Relaxed structures from a DFT study of CH3CHC adsorbed on N-terminated ε-TaN(10-11)

They can include metastable forms and reference structures, such as a clean host or a free molecule. Learned potentials proposed many of the starting structures, and made any amorphous part.

A slab (C3H4N48Ta48), relaxed in rev-vdW-DF2 with the first 56 atoms held:
103
Lattice="10.7408 0 0 0 10.4199 0 0 0 25" pbc="T T F"
N 3.712 1.023 6
N 9.083 3.628 6
N 3.712 6.233 6
N 9.083 8.838 6
Ta 5.541 0 6.553
Ta 0.17 2.605 6.553
Ta 5.541 5.21 6.553
Ta 0.17 7.815 6.553
Ta 2.224 0 6.961
N 7.594 0.559 6.961
Ta 7.594 2.605 6.961
N 2.224 3.164 6.961
Ta 2.224 5.21 6.961
N 7.594 5.769 6.961
Ta 7.594 7.815 6.961
N 2.224 8.374 6.961
Ta 9.648 0 7.369
Ta 4.277 2.605 7.369
Ta 9.648 5.21 7.369
Ta 4.277 7.815 7.369
N 0.735 1.023 7.922
N 6.106 3.628 7.922
N 0.735 6.233 7.922
N 6.106 8.838 7.922
N 5.292 1.023 8.447
N 10.662 3.628 8.447
N 5.292 6.233 8.447
N 10.662 8.838 8.447
Ta 7.12 0 9
Ta 1.75 2.605 9
Ta 7.12 5.21 9
Ta 1.75 7.815 9
Ta 3.803 0 9.408
N 9.174 0.559 9.408
Ta 9.174 2.605 9.408
N 3.803 3.164 9.408
Ta 3.803 5.21 9.408
N 9.174 5.769 9.408
Ta 9.174 7.815 9.408
N 3.803 8.374 9.408
Ta 0.486 0 9.816
Ta 5.857 2.605 9.816
Ta 0.486 5.21 9.816
Ta 5.857 7.815 9.816
N 2.315 1.023 10.369
N 7.685 3.628 10.369
N 2.315 6.233 10.369
N 7.685 8.838 10.369
N 6.872 1.023 10.894
N 1.501 3.628 10.894
N 6.872 6.233 10.894
N 1.501 8.838 10.894
Ta 8.7 0 11.447
Ta 3.33 2.605 11.447
Ta 8.7 5.21 11.447
Ta 3.33 7.815 11.447
Ta 0.016 7.809 11.848
N 0.013 0.561 11.862
Ta 0.015 2.599 11.854
N 5.377 3.153 11.869
Ta 5.382 5.198 11.861
N 0.013 5.768 11.856
N 5.382 8.357 11.86
Ta 5.395 10.398 11.852
Ta 7.428 2.603 12.279
Ta 2.071 5.227 12.258
Ta 7.436 7.81 12.263
Ta 2.068 10.418 12.273
N 3.917 1.012 12.807
N 9.281 3.63 12.807
N 3.89 6.246 12.791
N 9.27 8.841 12.797
N 8.413 1 13.34
N 3.051 3.627 13.253
N 8.416 6.21 13.333
N 3.05 8.813 13.337
Ta 10.349 0.041 13.937
Ta 10.363 5.223 13.944
Ta 4.979 7.781 13.931
Ta 4.923 2.583 13.963
N 1.656 0.59 14.348
N 6.982 3.194 14.334
Ta 6.862 5.204 14.267
N 1.621 5.825 14.31
Ta 1.474 7.831 14.261
N 6.997 8.38 14.316
Ta 6.87 10.395 14.261
Ta 1.611 2.63 14.382
Ta 9.132 2.643 14.607
Ta 9.091 7.846 14.59
Ta 3.719 10.41 14.61
Ta 3.637 5.147 14.668
N 5.362 6.128 15.149
N 5.381 0.928 15.156
N 0.019 3.596 15.18
N 10.73 8.802 15.159
C 3.372 3.253 15.656
C 3.545 3.853 16.898
H 5.699 3.694 17.032
H 2.646 4.12 17.476
C 4.828 3.865 17.683
H 4.969 4.813 18.224
H 4.818 3.056 18.435

A slab (C3H4N48Ta48), relaxed in rev-vdW-DF2 with the first 56 atoms held:
103
Lattice="10.7408 0 0 0 10.4199 0 0 0 25" pbc="T T F"
N 3.712 1.023 6
N 9.083 3.628 6
N 3.712 6.233 6
N 9.083 8.838 6
Ta 5.541 0 6.553
Ta 0.17 2.605 6.553
Ta 5.541 5.21 6.553
Ta 0.17 7.815 6.553
Ta 2.224 0 6.961
N 7.594 0.559 6.961
Ta 7.594 2.605 6.961
N 2.224 3.164 6.961
Ta 2.224 5.21 6.961
N 7.594 5.769 6.961
Ta 7.594 7.815 6.961
N 2.224 8.374 6.961
Ta 9.648 0 7.369
Ta 4.277 2.605 7.369
Ta 9.648 5.21 7.369
Ta 4.277 7.815 7.369
N 0.735 1.023 7.922
N 6.106 3.628 7.922
N 0.735 6.233 7.922
N 6.106 8.838 7.922
N 5.292 1.023 8.447
N 10.662 3.628 8.447
N 5.292 6.233 8.447
N 10.662 8.838 8.447
Ta 7.12 0 9
Ta 1.75 2.605 9
Ta 7.12 5.21 9
Ta 1.75 7.815 9
Ta 3.803 0 9.408
N 9.174 0.559 9.408
Ta 9.174 2.605 9.408
N 3.803 3.164 9.408
Ta 3.803 5.21 9.408
N 9.174 5.769 9.408
Ta 9.174 7.815 9.408
N 3.803 8.374 9.408
Ta 0.486 0 9.816
Ta 5.857 2.605 9.816
Ta 0.486 5.21 9.816
Ta 5.857 7.815 9.816
N 2.315 1.023 10.369
N 7.685 3.628 10.369
N 2.315 6.233 10.369
N 7.685 8.838 10.369
N 6.872 1.023 10.894
N 1.501 3.628 10.894
N 6.872 6.233 10.894
N 1.501 8.838 10.894
Ta 8.7 0 11.447
Ta 3.33 2.605 11.447
Ta 8.7 5.21 11.447
Ta 3.33 7.815 11.447
Ta 0.026 2.584 11.845
N 5.382 3.159 11.848
Ta 5.371 5.202 11.824
Ta 5.39 10.409 11.849
N 0.01 0.546 11.854
N 0.006 5.766 11.864
Ta 0.018 7.808 11.858
N 5.385 8.369 11.855
Ta 7.45 2.587 12.263
Ta 2.065 5.213 12.272
Ta 7.441 7.823 12.27
Ta 2.068 10.413 12.257
N 3.897 1.019 12.789
N 9.3 3.624 12.819
N 3.915 6.23 12.792
N 9.268 8.841 12.804
N 3.042 3.613 13.328
N 8.411 6.226 13.338
N 3.06 8.82 13.317
N 8.434 1.015 13.394
Ta 4.948 2.628 13.915
Ta 10.362 5.235 13.949
Ta 4.994 7.82 13.936
Ta 10.348 10.401 13.931
Ta 1.523 2.555 14.235
N 6.939 3.163 14.25
Ta 6.856 0.011 14.259
N 1.629 0.53 14.32
Ta 6.901 5.159 14.347
N 1.653 5.833 14.319
Ta 1.523 7.835 14.257
N 6.991 8.421 14.3
Ta 3.724 0.024 14.591
Ta 3.747 5.25 14.605
Ta 9.065 7.802 14.636
Ta 9.039 2.817 14.693
N 0.133 3.56 15.116
N 0.017 8.772 15.143
N 5.362 0.983 15.152
N 5.376 6.182 15.184
C 8.626 4.822 15.585
C 9.506 5.881 16.081
H 10.488 5.578 16.494
H 8.219 7.737 16.526
C 8.918 6.954 16.999
H 9.684 7.511 17.553
H 8.195 6.495 17.69

A slab (C3H4N48Ta48), relaxed in rev-vdW-DF2 with the first 56 atoms held:
103
Lattice="10.7408 0 0 0 10.4199 0 0 0 25" pbc="T T F"
N 3.712 1.023 6
N 9.083 3.628 6
N 3.712 6.233 6
N 9.083 8.838 6
Ta 5.541 0 6.553
Ta 0.17 2.605 6.553
Ta 5.541 5.21 6.553
Ta 0.17 7.815 6.553
Ta 2.224 0 6.961
N 7.594 0.559 6.961
Ta 7.594 2.605 6.961
N 2.224 3.164 6.961
Ta 2.224 5.21 6.961
N 7.594 5.769 6.961
Ta 7.594 7.815 6.961
N 2.224 8.374 6.961
Ta 9.648 0 7.369
Ta 4.277 2.605 7.369
Ta 9.648 5.21 7.369
Ta 4.277 7.815 7.369
N 0.735 1.023 7.922
N 6.106 3.628 7.922
N 0.735 6.233 7.922
N 6.106 8.838 7.922
N 5.292 1.023 8.447
N 10.662 3.628 8.447
N 5.292 6.233 8.447
N 10.662 8.838 8.447
Ta 7.12 0 9
Ta 1.75 2.605 9
Ta 7.12 5.21 9
Ta 1.75 7.815 9
Ta 3.803 0 9.408
N 9.174 0.559 9.408
Ta 9.174 2.605 9.408
N 3.803 3.164 9.408
Ta 3.803 5.21 9.408
N 9.174 5.769 9.408
Ta 9.174 7.815 9.408
N 3.803 8.374 9.408
Ta 0.486 0 9.816
Ta 5.857 2.605 9.816
Ta 0.486 5.21 9.816
Ta 5.857 7.815 9.816
N 2.315 1.023 10.369
N 7.685 3.628 10.369
N 2.315 6.233 10.369
N 7.685 8.838 10.369
N 6.872 1.023 10.894
N 1.501 3.628 10.894
N 6.872 6.233 10.894
N 1.501 8.838 10.894
Ta 8.7 0 11.447
Ta 3.33 2.605 11.447
Ta 8.7 5.21 11.447
Ta 3.33 7.815 11.447
Ta 5.386 10.414 11.848
N 0.012 0.542 11.86
Ta 0.025 2.583 11.852
N 5.383 3.166 11.862
Ta 5.385 5.204 11.854
N 0.006 5.758 11.869
Ta 0.012 7.803 11.86
N 5.383 8.373 11.855
Ta 7.438 2.603 12.273
Ta 2.057 5.208 12.279
Ta 7.441 7.831 12.258
Ta 2.066 10.416 12.263
N 3.9 1.026 12.797
N 9.287 3.618 12.806
N 3.91 6.234 12.807
N 9.261 8.851 12.787
N 8.42 0.998 13.335
N 3.042 3.604 13.34
N 8.42 6.23 13.256
N 3.046 8.816 13.331
Ta 4.979 2.645 13.937
Ta 4.991 7.827 13.943
Ta 10.349 10.385 13.931
Ta 10.294 5.187 13.962
Ta 6.845 0.017 14.261
N 1.627 0.565 14.317
Ta 1.5 2.579 14.261
N 7.027 3.193 14.35
N 1.609 5.798 14.334
Ta 1.495 7.808 14.267
N 6.99 8.43 14.31
Ta 6.984 5.233 14.388
Ta 3.721 0.031 14.59
Ta 9.09 2.594 14.61
Ta 3.761 5.249 14.607
Ta 9.006 7.757 14.666
N 10.737 8.728 15.149
N 5.359 0.987 15.16
N 0.009 3.532 15.155
N 5.389 6.199 15.18
C 8.762 5.867 15.663
C 8.942 6.507 16.884
H 9.959 6.622 17.291
H 6.852 6.795 17.363
C 7.833 6.801 17.86
H 7.981 7.776 18.351
H 7.814 6.042 18.663

A slab (C3H4N48Ta48), relaxed in rev-vdW-DF2 with the first 56 atoms held:
103
Lattice="10.7408 0 0 0 10.4199 0 0 0 25" pbc="T T F"
N 3.712 1.023 6
N 9.083 3.628 6
N 3.712 6.233 6
N 9.083 8.838 6
Ta 5.541 0 6.553
Ta 0.17 2.605 6.553
Ta 5.541 5.21 6.553
Ta 0.17 7.815 6.553
Ta 2.224 0 6.961
N 7.594 0.559 6.961
Ta 7.594 2.605 6.961
N 2.224 3.164 6.961
Ta 2.224 5.21 6.961
N 7.594 5.769 6.961
Ta 7.594 7.815 6.961
N 2.224 8.374 6.961
Ta 9.648 0 7.369
Ta 4.277 2.605 7.369
Ta 9.648 5.21 7.369
Ta 4.277 7.815 7.369
N 0.735 1.023 7.922
N 6.106 3.628 7.922
N 0.735 6.233 7.922
N 6.106 8.838 7.922
N 5.292 1.023 8.447
N 10.662 3.628 8.447
N 5.292 6.233 8.447
N 10.662 8.838 8.447
Ta 7.12 0 9
Ta 1.75 2.605 9
Ta 7.12 5.21 9
Ta 1.75 7.815 9
Ta 3.803 0 9.408
N 9.174 0.559 9.408
Ta 9.174 2.605 9.408
N 3.803 3.164 9.408
Ta 3.803 5.21 9.408
N 9.174 5.769 9.408
Ta 9.174 7.815 9.408
N 3.803 8.374 9.408
Ta 0.486 0 9.816
Ta 5.857 2.605 9.816
Ta 0.486 5.21 9.816
Ta 5.857 7.815 9.816
N 2.315 1.023 10.369
N 7.685 3.628 10.369
N 2.315 6.233 10.369
N 7.685 8.838 10.369
N 6.872 1.023 10.894
N 1.501 3.628 10.894
N 6.872 6.233 10.894
N 1.501 8.838 10.894
Ta 8.7 0 11.447
Ta 3.33 2.605 11.447
Ta 8.7 5.21 11.447
Ta 3.33 7.815 11.447
Ta 5.387 5.207 11.85
Ta 0.026 7.793 11.849
Ta 5.381 10.418 11.84
N 0.005 0.546 11.871
Ta 0.015 2.591 11.862
N 5.379 3.167 11.855
N 0.01 5.753 11.862
N 5.385 8.378 11.863
Ta 7.433 2.625 12.264
Ta 2.065 5.202 12.262
Ta 7.443 7.818 12.276
Ta 2.059 10.416 12.274
N 3.905 1.021 12.799
N 9.258 3.634 12.804
N 3.9 6.238 12.796
N 9.29 8.827 12.815
N 8.406 1.022 13.252
N 3.046 3.607 13.335
N 8.419 6.211 13.342
N 3.053 8.82 13.338
Ta 4.987 2.618 13.944
Ta 10.342 5.192 13.937
Ta 4.988 7.86 13.938
Ta 10.306 10.407 13.972
N 1.616 0.587 14.336
Ta 1.493 2.601 14.265
N 6.986 3.22 14.305
Ta 6.846 5.222 14.262
N 1.626 5.765 14.321
Ta 1.512 7.784 14.25
N 7.033 8.418 14.34
Ta 6.943 0.039 14.379
Ta 3.738 0.046 14.604
Ta 9.046 2.522 14.639
Ta 3.72 5.251 14.591
Ta 9.09 7.803 14.617
N 0.046 8.743 15.131
N 5.35 1.009 15.189
N 10.718 3.524 15.156
N 5.362 6.202 15.162
C 8.728 0.577 15.656
C 8.088 10.374 16.722
H 9.261 8.539 16.827
H 7.452 8.302 17.013
C 8.309 8.967 17.224
H 7.439 0.562 17.37
H 8.448 8.942 18.318

A slab (C3H4N48Ta48), relaxed in rev-vdW-DF2 with the first 56 atoms held:
103
Lattice="10.7408 0 0 0 10.4199 0 0 0 25" pbc="T T F"
N 3.712 1.023 6
N 9.083 3.628 6
N 3.712 6.233 6
N 9.083 8.838 6
Ta 5.541 0 6.553
Ta 0.17 2.605 6.553
Ta 5.541 5.21 6.553
Ta 0.17 7.815 6.553
Ta 2.224 0 6.961
N 7.594 0.559 6.961
Ta 7.594 2.605 6.961
N 2.224 3.164 6.961
Ta 2.224 5.21 6.961
N 7.594 5.769 6.961
Ta 7.594 7.815 6.961
N 2.224 8.374 6.961
Ta 9.648 0 7.369
Ta 4.277 2.605 7.369
Ta 9.648 5.21 7.369
Ta 4.277 7.815 7.369
N 0.735 1.023 7.922
N 6.106 3.628 7.922
N 0.735 6.233 7.922
N 6.106 8.838 7.922
N 5.292 1.023 8.447
N 10.662 3.628 8.447
N 5.292 6.233 8.447
N 10.662 8.838 8.447
Ta 7.12 0 9
Ta 1.75 2.605 9
Ta 7.12 5.21 9
Ta 1.75 7.815 9
Ta 3.803 0 9.408
N 9.174 0.559 9.408
Ta 9.174 2.605 9.408
N 3.803 3.164 9.408
Ta 3.803 5.21 9.408
N 9.174 5.769 9.408
Ta 9.174 7.815 9.408
N 3.803 8.374 9.408
Ta 0.486 0 9.816
Ta 5.857 2.605 9.816
Ta 0.486 5.21 9.816
Ta 5.857 7.815 9.816
N 2.315 1.023 10.369
N 7.685 3.628 10.369
N 2.315 6.233 10.369
N 7.685 8.838 10.369
N 6.872 1.023 10.894
N 1.501 3.628 10.894
N 6.872 6.233 10.894
N 1.501 8.838 10.894
Ta 8.7 0 11.447
Ta 3.33 2.605 11.447
Ta 8.7 5.21 11.447
Ta 3.33 7.815 11.447
Ta 0.015 7.809 11.848
N 0.013 0.561 11.862
Ta 0.015 2.599 11.854
N 5.377 3.153 11.869
Ta 5.382 5.198 11.86
N 0.013 5.768 11.855
N 5.382 8.357 11.86
Ta 5.395 10.398 11.852
Ta 7.428 2.603 12.279
Ta 2.071 5.226 12.258
Ta 7.437 7.811 12.263
Ta 2.068 10.418 12.273
N 3.917 1.013 12.806
N 9.28 3.629 12.807
N 3.89 6.246 12.787
N 9.271 8.841 12.797
N 8.413 0.999 13.34
N 3.05 3.626 13.256
N 8.416 6.211 13.331
N 3.049 8.813 13.335
Ta 10.349 0.04 13.937
Ta 10.361 5.222 13.943
Ta 4.978 7.78 13.931
Ta 4.924 2.582 13.962
N 1.657 0.589 14.35
N 6.98 3.193 14.334
Ta 6.866 5.203 14.267
N 1.62 5.825 14.31
Ta 1.475 7.832 14.261
N 6.997 8.38 14.317
Ta 6.87 10.394 14.261
Ta 1.613 2.628 14.388
Ta 9.131 2.643 14.607
Ta 9.091 7.845 14.59
Ta 3.72 10.409 14.61
Ta 3.636 5.152 14.665
N 5.366 6.123 15.149
N 5.38 0.927 15.155
N 0.018 3.594 15.18
N 10.73 8.801 15.16
C 3.393 3.263 15.663
C 3.574 3.896 16.887
H 4.592 4.013 17.292
H 1.485 4.176 17.369
C 2.466 4.182 17.866
H 2.613 5.153 18.364
H 2.449 3.416 18.663
